Relaxed surfaces of TlKGaNaF6 (P42/mmc)

Miller indices refer to the conventional cell with roughly a = 5.9 Å, c = 8.3 Å. A slab's termination, or an adsorbate's site, needn't be the most stable one. Unless it was free, the lattice is the bulk crystal's, which may come from another functional.

A (001) slab (48 F, 8 Ga, 8 K, 8 Na and 8 Tl atoms), relaxed in r2SCAN:
80
Lattice="8.3138 0 0 0 8.3138 0 0 0 32.1708" pbc="T T F"
F 6.122 1.828 7.947
F 2.192 6.485 7.947
Tl 0 0 8.001
K 4.157 0 8.067
F 6.256 0.034 9.784
F 8.139 1.935 9.763
Ga 6.212 2.02 9.79
Ga 2.102 6.294 9.79
F 0.174 6.379 9.763
F 2.058 8.279 9.784
F 4.307 1.904 9.905
Na 2.071 2.237 9.94
F 6.259 3.883 9.922
F 2.055 4.43 9.922
Na 6.243 6.077 9.94
F 4.007 6.409 9.905
F 6.263 1.95 11.701
F 2.051 6.364 11.701
K 0 4.157 11.905
Tl 4.157 4.157 11.878
Tl 0 0 11.969
K 4.157 0 11.972
F 2.048 2.116 12.128
F 6.266 6.198 12.128
F 2.119 0.2 14.02
F 0.176 2.131 14.029
Ga 2.076 2.1 14.026
F 3.976 2.06 13.999
Na 6.235 2.064 13.982
F 2.049 3.999 14.012
F 6.265 4.315 14.012
Na 2.079 6.25 13.982
Ga 6.238 6.214 14.026
F 8.137 6.183 14.029
F 4.338 6.254 13.999
F 6.195 8.114 14.02
F 2.082 2.1 15.921
F 6.231 6.214 15.921
Tl 0 0 16.092
K 4.157 0 16.085
K 0 4.157 16.086
Tl 4.157 4.157 16.079
F 6.239 2.057 16.25
F 2.075 6.257 16.25
F 4.333 2.026 18.142
Ga 6.233 2.057 18.145
Ga 2.081 6.257 18.145
F 3.981 6.288 18.142
F 6.206 0.158 18.159
Na 2.078 2.093 18.188
F 8.133 2.097 18.172
F 6.276 3.957 18.151
F 2.038 4.357 18.151
F 0.181 6.217 18.172
Na 6.236 6.221 18.188
F 2.108 8.156 18.159
F 6.205 2.041 20.043
F 2.109 6.273 20.043
K 0 4.157 20.199
Tl 4.157 4.157 20.202
Tl 0 0 20.293
K 4.157 0 20.266
F 2.106 2.207 20.47
F 6.208 6.107 20.47
F 2.102 0.274 22.249
Na 6.227 1.92 22.231
Na 2.086 6.394 22.231
F 6.212 8.04 22.249
F 0.15 2.252 22.266
F 8.164 6.061 22.266
Ga 2.055 2.137 22.381
F 3.982 2.222 22.408
F 2.099 4.123 22.387
F 6.215 4.191 22.387
F 4.331 6.092 22.408
Ga 6.258 6.176 22.381
K 0 4.157 24.104
F 1.965 2.329 24.224
Tl 4.157 4.157 24.17
F 6.349 5.985 24.224

A (001) slab (24 F, 4 Ga, 4 K, 4 Na and 4 Tl atoms), relaxed in r2SCAN with the first 20 atoms held:
40
Lattice="5.8787 0 0 0 5.8787 0 0 0 30.2718" pbc="T T F"
F 2.939 0 11.933
Tl 0 0 12.11
K 2.939 2.939 12.11
F 0 2.939 12.287
Na 2.939 0 14.186
F 1.367 1.62 14.186
F 4.512 1.62 14.186
Ga 0 2.939 14.186
F 1.367 4.259 14.186
F 4.512 4.259 14.186
F 0 2.939 16.085
Tl 0 0 16.263
K 2.939 2.939 16.263
F 2.939 0 16.44
Ga 2.939 0 18.339
F 1.62 1.367 18.339
F 4.259 1.367 18.339
Na 0 2.939 18.339
F 1.62 4.512 18.339
F 4.259 4.512 18.339
F 0 2.939 7.808
Tl 0 0 7.968
F 2.939 0 8.137
K 2.939 2.939 8.111
Ga 2.939 0 10.031
F 1.611 1.356 10.033
F 4.267 1.356 10.033
Na 0 2.939 9.988
F 1.611 4.522 10.033
F 4.267 4.522 10.033
F 2.939 0 20.259
Tl 0 0 20.464
F 0 2.939 20.491
K 2.939 2.939 20.452
Ga 0 2.939 22.338
F 1.31 1.646 22.537
F 4.569 1.646 22.537
F 1.31 4.233 22.537
F 4.569 4.233 22.537
Na 2.939 0 22.6

A (110) slab (36 F, 6 Ga, 6 K, 6 Na and 6 Tl atoms), relaxed in r2SCAN:
60
Lattice="8.3054 0 0 0 8.3138 0 0 0 28.0307" pbc="T T F"
Tl 6.229 0 7.984
F 4.393 2.154 7.957
F 8.065 6.16 7.957
K 6.229 4.157 8.094
F 4.35 0.139 9.781
Ga 4.211 2.057 9.8
F 6.195 2.056 9.785
F 6.263 6.257 9.785
Ga 8.247 6.257 9.8
F 8.108 8.175 9.781
F 2.348 1.989 9.942
Na 0.157 2.083 9.939
F 4.259 3.973 9.893
F 8.2 4.341 9.893
Na 3.995 6.231 9.939
F 1.805 6.324 9.942
F 4.292 1.968 11.709
F 8.166 6.346 11.709
K 2.076 0 11.916
Tl 2.076 4.157 11.873
K 6.229 0 11.968
Tl 6.229 4.157 11.968
F 8.292 2.006 12.123
F 4.166 6.308 12.123
F 8.288 0.178 14.02
Ga 0 2.078 14.015
F 1.899 2.067 13.974
Na 4.153 2.078 14.015
F 0.017 3.979 14.01
F 4.136 4.335 14.01
Na 0 6.235 14.015
F 2.254 6.247 13.974
Ga 4.153 6.235 14.015
F 4.17 8.136 14.02
F 6.406 2.09 14.056
F 6.052 6.223 14.056
F 0.014 2.151 15.908
F 4.139 6.163 15.908
Tl 2.076 0 16.063
K 2.076 4.157 16.063
K 6.229 4.157 16.114
Tl 6.229 0 16.157
F 4.013 2.189 16.322
F 0.14 6.125 16.322
F 4.047 0.184 18.138
Na 8.148 2.074 18.092
F 5.958 2.167 18.089
F 6.501 6.146 18.089
Na 4.31 6.24 18.092
F 0.106 8.13 18.138
F 2.11 2.101 18.245
Ga 4.094 2.1 18.23
F 3.955 4.018 18.249
F 0.198 4.296 18.249
Ga 0.059 6.214 18.23
F 2.043 6.213 18.245
K 2.076 0 19.937
Tl 2.076 4.157 20.047
F 3.913 2.003 20.074
F 0.24 6.311 20.074

A (100) slab (24 F, 4 Ga, 4 K, 4 Na and 4 Tl atoms), relaxed in r2SCAN with the first 16 atoms held:
40
Lattice="5.8787 0 0 0 8.3054 0 0 0 27.0646" pbc="T T F"
Ga 2.939 0 12.039
F 2.939 1.899 12.039
Tl 0 2.076 12.039
Na 2.939 4.153 12.039
Tl 0 6.229 12.039
F 2.939 6.406 12.039
F 1.62 0 13.406
F 4.259 0 13.406
F 1.367 4.153 13.659
F 4.512 4.153 13.659
Na 0 0 14.978
K 2.939 2.076 14.978
F 0 2.254 14.978
Ga 0 4.153 14.978
F 0 6.052 14.978
K 2.939 6.229 14.978
F 1.43 4.153 7.907
F 4.449 4.153 7.907
F 0 2.206 9.147
Ga 0 4.153 9.052
F 0 6.1 9.147
K 2.939 2.373 9.161
K 2.939 5.933 9.161
Na 0 0 9.251
F 1.326 4.153 10.49
F 4.552 4.153 10.49
F 1.655 0 10.631
F 4.224 0 10.631
F 1.357 4.153 16.303
F 4.521 4.153 16.303
F 1.599 0 16.523
F 4.28 0 16.523
F 2.939 1.923 17.826
Na 2.939 4.153 17.769
F 2.939 6.383 17.826
Ga 2.939 0 17.909
Tl 0 1.883 18.053
Tl 0 6.422 18.053
F 1.521 0 19.112
F 4.358 0 19.112

A (210) slab (48 F, 8 Ga, 8 K, 8 Na and 8 Tl atoms), relaxed in r2SCAN with the first 30 atoms held:
80
Lattice="8.3054 0 0 0 13.1453 0 0 0 25.9631" pbc="T T F"
K 2.076 1.315 11.042
K 6.229 1.315 11.042
Ga 0 7.887 11.042
F 1.899 7.887 11.042
Na 4.153 7.887 11.042
F 6.406 7.887 11.042
F 4.153 3.311 11.519
F 0 9.679 11.674
F 4.153 10.018 11.787
F 0 3.198 11.858
Tl 2.076 5.258 12.356
Tl 6.229 5.258 12.356
Na 0 11.831 12.356
F 2.254 11.831 12.356
Ga 4.153 11.831 12.356
F 6.052 11.831 12.356
F 4.153 0.498 12.925
F 0 7.318 12.854
F 0 0.838 13.038
F 4.153 7.205 13.194
Ga 0 2.629 13.671
F 1.899 2.629 13.671
Na 4.153 2.629 13.671
F 6.406 2.629 13.671
K 2.076 9.202 13.671
K 6.229 9.202 13.671
F 4.153 11.198 14.148
F 0 4.421 14.303
F 4.153 4.76 14.417
F 0 11.085 14.487
F 0 11.499 7.776
F 4.153 4.851 8.058
F 1.879 0.022 8.459
F 6.426 0.022 8.459
Na 4.153 0.218 8.454
Ga 0 13.11 8.6
K 2.281 6.622 8.692
K 6.024 6.622 8.692
F 0 1.78 8.889
F 4.153 8.518 8.925
F 4.153 2.203 9.178
F 0 8.455 9.234
Tl 2.123 10.376 9.6
Tl 6.182 10.376 9.6
Na 0 3.835 9.749
Ga 4.153 3.976 9.709
F 2.235 4.056 9.769
F 6.07 4.056 9.769
F 0 6.097 10.336
F 0 12.631 10.374
F 4.153 5.768 10.472
F 4.153 12.422 10.528
Na 0 6.524 14.925
F 2.247 6.606 15.014
Ga 4.153 6.595 14.999
F 6.058 6.606 15.014
Tl 2.032 13.066 15.019
Tl 6.273 13.066 15.019
F 0 2.076 15.516
F 0 8.642 15.546
F 4.153 8.401 15.594
F 4.153 2.054 15.731
F 1.91 10.365 16.207
F 6.396 10.365 16.207
K 2.153 4.021 16.293
K 6.153 4.021 16.293
Ga 0 10.418 16.295
Na 4.153 10.607 16.335
F 4.153 5.935 16.755
F 0 12.195 16.873
F 0 6.015 17.093
F 4.153 12.773 17.217
Ga 4.153 1.447 17.47
Tl 1.875 7.721 17.541
Tl 6.431 7.721 17.541
Na 0 1.071 17.581
F 2.262 1.42 17.586
F 6.044 1.42 17.586
F 0 9.592 17.968
F 4.153 3.058 18.282

A (101) slab (36 F, 6 Ga, 6 K, 6 Na and 6 Tl atoms), relaxed in r2SCAN with the first 22 atoms held:
60
Lattice="5.8787 0 0 0 10.1754 0 0 0 29.9551" pbc="T T F"
Na 0 5.081 12.578
Na 2.939 10.169 12.578
Tl 0 1.688 13.778
K 2.939 6.776 13.778
F 2.939 1.833 13.88
F 1.62 4.172 13.862
F 4.259 4.172 13.862
F 0 6.92 13.88
F 1.367 9.233 13.901
F 4.512 9.233 13.901
Ga 2.939 3.383 14.978
Ga 0 8.47 14.978
F 1.62 2.593 16.093
F 4.259 2.593 16.093
F 2.939 4.933 16.075
F 1.367 7.708 16.054
F 4.512 7.708 16.054
F 0 10.02 16.075
Tl 0 5.077 16.177
K 2.939 10.165 16.177
Na 0 1.684 17.377
Na 2.939 6.772 17.377
Na 0 8.413 8.033
F 0 0.118 9.025
Tl 0 4.782 8.961
F 1.362 2.44 9.114
F 4.517 2.44 9.114
F 2.939 5.239 9.112
F 1.641 7.652 9.055
F 4.237 7.652 9.055
K 2.939 0.165 9.248
Ga 0 1.676 10.135
Ga 2.939 6.779 10.134
F 0 3.281 11.217
K 2.939 3.436 11.21
F 1.347 0.915 11.254
F 4.532 0.915 11.254
F 1.591 6.013 11.262
F 4.288 6.013 11.262
F 2.939 8.322 11.279
Tl 0 8.419 11.44
K 2.939 3.405 18.527
F 2.939 8.674 18.593
F 1.609 0.867 18.701
F 4.27 0.867 18.701
F 1.381 5.743 18.72
F 4.498 5.743 18.72
Tl 0 8.384 18.703
F 0 3.443 18.888
Ga 2.939 0.007 19.765
Ga 0 5.063 19.888
F 0 6.684 20.796
K 2.939 6.918 20.77
F 1.59 9.386 20.785
F 4.288 9.386 20.785
Tl 0 1.361 20.904
F 2.939 1.551 20.894
F 1.377 4.391 21.011
F 4.502 4.391 21.011
Na 2.939 3.359 21.963

A (111) slab (72 F, 12 Ga, 12 K, 12 Na and 12 Tl atoms), relaxed in r2SCAN:
120
Lattice="8.3138 0 0 0 18.5752 0 0 0 26.7119" pbc="T T F"
F 6.396 1.181 7.895
Tl 8.049 6.007 7.865
F 2.122 10.463 7.965
K 0.188 15.164 8.107
F 0.328 12.337 8.446
F 4.467 2.789 8.684
F 8.201 2.872 8.667
F 6.461 7.689 8.674
F 4.027 12.041 8.711
F 1.833 17.041 8.722
Na 2.189 2.907 8.794
Na 6.278 12.165 8.814
Ga 6.324 2.698 8.863
F 1.876 7.355 8.896
Ga 2.157 12.034 8.863
F 6.409 16.636 8.911
F 6.328 4.523 9.248
Tl 4.019 18.183 9.224
F 2.206 13.836 9.278
K 4.06 9.051 9.439
Tl 8.278 9.23 9.598
F 6.332 14.092 9.744
K 8.237 18.545 9.695
F 1.961 4.784 9.811
Na 6.084 6.477 10.523
F 2.052 1.65 10.622
F 6.426 2.067 10.585
F 0.045 6.444 10.567
Ga 1.971 6.505 10.569
F 3.856 6.593 10.608
F 2.117 11.394 10.585
Na 2.144 15.781 10.552
F 4.366 15.826 10.588
Ga 6.254 15.796 10.574
F 6.136 10.972 10.653
F 8.179 15.756 10.67
F 1.899 8.227 11.393
F 6.268 17.482 11.448
Tl 4.12 3.727 11.508
K 0.02 3.764 11.541
K 4.214 13.044 11.499
F 6.195 8.471 11.645
Tl 8.301 13.044 11.625
F 2.188 17.752 11.686
F 1.927 5.708 12.295
F 6.177 14.923 12.269
F 0.215 0.899 12.403
Ga 2.125 0.924 12.385
Na 6.226 0.9 12.437
F 4.006 1.005 12.436
F 4.289 10.225 12.416
Ga 6.183 10.201 12.405
F 8.08 10.206 12.428
Na 2.034 10.194 12.454
F 2.165 14.633 12.545
F 6.221 5.401 12.551
F 2.043 2.689 13.112
F 6.201 11.947 13.166
Tl 4.082 7.423 13.356
K 8.215 7.423 13.356
Tl 0.046 16.711 13.356
K 4.199 16.711 13.356
F 6.201 2.9 13.546
F 2.043 12.158 13.6
F 2.165 0.214 14.167
F 6.221 9.446 14.16
F 4.289 4.622 14.296
Ga 6.183 4.645 14.307
F 8.08 4.641 14.284
Na 2.034 4.653 14.258
F 4.006 13.842 14.276
F 0.215 13.947 14.308
Ga 2.125 13.923 14.327
Na 6.226 13.947 14.275
F 1.927 9.138 14.417
F 6.177 18.499 14.443
F 2.188 15.67 15.026
Tl 8.301 1.803 15.087
F 6.195 6.375 15.067
K 4.214 1.803 15.213
K 0.02 11.083 15.17
Tl 4.12 11.12 15.203
F 1.899 6.62 15.319
F 6.268 15.94 15.264
F 8.179 17.665 16.042
F 2.117 3.453 16.127
F 6.136 3.875 16.058
Ga 1.971 8.342 16.143
F 3.856 8.254 16.104
F 0.045 8.403 16.145
F 6.426 12.78 16.127
F 2.052 13.197 16.09
F 4.366 17.595 16.124
Ga 6.254 17.626 16.138
Na 6.084 8.369 16.189
Na 2.144 17.64 16.16
F 1.961 10.062 16.901
F 6.332 0.754 16.968
K 8.237 14.877 17.016
Tl 8.278 5.617 17.114
K 4.06 5.796 17.273
F 2.206 1.011 17.434
F 6.328 10.324 17.464
Tl 4.019 15.239 17.488
Ga 2.157 2.812 17.849
F 1.876 7.492 17.815
Ga 6.324 12.148 17.849
F 6.409 16.785 17.801
Na 6.278 2.682 17.898
Na 2.189 11.94 17.918
F 4.027 2.806 18.001
F 6.461 7.158 18.038
F 8.201 11.974 18.045
F 4.467 12.058 18.028
F 1.833 16.381 17.99
F 0.328 2.51 18.266
K 0.188 18.258 18.605
F 2.122 4.383 18.747
Tl 8.049 8.84 18.847
F 6.396 13.665 18.817
